Relaxed surfaces of Li8NbO6 (P-1)

Miller indices refer to the conventional cell with roughly a = 5.4 Å, b = 5.5 Å, c = 6.0 Å, alpha = 91.0°, beta = 115.9°, gamma = 119.2°. A slab's termination, or an adsorbate's site, needn't be the most stable one. Unless it was free, the lattice is the bulk crystal's, which may come from another functional.

A (001) slab with C added as an adsorbate (1 C, 32 Li, 4 Nb and 24 O atoms, net moment 1.6 μB), relaxed in RPBE with the first 36 atoms held:
61
Lattice="5.438 0 0 0.044 9.7648 0 0 0 23.8091" pbc="T T F"
Li 1.084 1.504 6.047
Li 3.825 6.386 6.047
Li 3.85 0.14 6.065
Li 3.641 3.296 6.076
Li 1.153 5.022 6.065
Li 0.944 8.178 6.076
O 4.732 1.801 6.907
O 1.82 3.244 6.868
O 4.776 4.778 6.893
O 2.035 6.684 6.907
O 4.561 8.127 6.868
O 2.079 9.661 6.893
Li 2.836 1.594 7.929
Li 0.139 6.476 7.929
Nb 0.174 3.28 8.021
Nb 2.915 8.162 8.021
Li 0.165 0.078 8.115
Li 2.906 4.96 8.115
O 1.02 1.778 9.294
O 4.019 3.338 9.343
O 1.092 4.742 9.297
O 3.761 6.66 9.294
O 1.322 8.22 9.343
O 3.833 9.624 9.297
Li 1.991 0.223 9.927
Li 4.585 1.537 9.907
Li 2.186 3.207 9.903
Li 4.732 5.105 9.927
Li 1.888 6.42 9.907
Li 4.927 8.089 9.903
Li 0.97 1.734 11.407
Li 4.008 3.403 11.402
Li 1.165 4.718 11.382
Li 3.711 6.616 11.407
Li 1.311 8.285 11.402
Li 3.906 9.6 11.382
O 4.543 1.574 11.899
O 1.878 6.445 11.93
O 4.904 8.063 11.928
O 2.083 0.183 11.987
O 2.152 3.134 12.032
O 4.787 5.11 12.033
Li 2.935 5.163 13.042
Li 0.298 9.614 13.104
Li 2.888 8.408 13.212
Nb 3.017 1.7 13.288
Nb 0.199 6.505 13.358
Li 0.567 3.418 13.596
O 3.794 7.074 14.144
O 1.127 8.157 14.328
O 3.813 0.185 14.398
O 1.379 1.601 14.373
O 4.052 2.927 14.351
O 1.524 5.065 14.382
Li 5.054 1.514 15.046
C 4.411 6.109 15.026
Li 2.049 9.685 15.061
Li 3.105 4.312 15.168
Li 2.209 6.73 15.153
Li 4.809 8.333 15.18
Li 0.249 4.954 15.679

A (001) slab (32 Li, 4 Nb and 24 O atoms, net moment 2.5 μB), relaxed in RPBE with the first 36 atoms held:
60
Lattice="5.438 0 0 0.044 9.7648 0 0 0 23.8091" pbc="T T F"
Li 1.084 1.504 6.047
Li 3.825 6.386 6.047
Li 3.85 0.14 6.065
Li 3.641 3.296 6.076
Li 1.153 5.022 6.065
Li 0.944 8.178 6.076
O 4.732 1.801 6.907
O 1.82 3.244 6.868
O 4.776 4.778 6.893
O 2.035 6.684 6.907
O 4.561 8.127 6.868
O 2.079 9.661 6.893
Li 2.836 1.594 7.929
Li 0.139 6.476 7.929
Nb 0.174 3.28 8.021
Nb 2.915 8.162 8.021
Li 0.165 0.078 8.115
Li 2.906 4.96 8.115
O 1.02 1.778 9.294
O 4.019 3.338 9.343
O 1.092 4.742 9.297
O 3.761 6.66 9.294
O 1.322 8.22 9.343
O 3.833 9.624 9.297
Li 1.991 0.223 9.927
Li 4.585 1.537 9.907
Li 2.186 3.207 9.903
Li 4.732 5.105 9.927
Li 1.888 6.42 9.907
Li 4.927 8.089 9.903
Li 0.97 1.734 11.407
Li 4.008 3.403 11.402
Li 1.165 4.718 11.382
Li 3.711 6.616 11.407
Li 1.311 8.285 11.402
Li 3.906 9.6 11.382
O 2.064 0.204 12.015
O 4.576 1.602 11.965
O 2.133 3.161 12.018
O 4.802 5.087 12.013
O 1.877 6.485 11.964
O 4.877 8.038 12.026
Li 2.982 4.869 13.195
Li 0.29 9.752 13.207
Nb 2.983 1.656 13.289
Nb 0.283 6.541 13.287
Li 0.33 3.327 13.381
Li 3.064 8.218 13.391
O 3.823 0.157 14.409
O 1.338 1.694 14.447
O 3.863 3.126 14.398
O 1.123 5.047 14.403
O 4.08 6.574 14.449
O 1.17 8.011 14.395
Li 4.952 1.635 15.247
Li 2.253 6.524 15.245
Li 2.08 3.423 15.275
Li 4.753 4.8 15.258
Li 4.823 8.309 15.278
Li 2.057 9.687 15.263
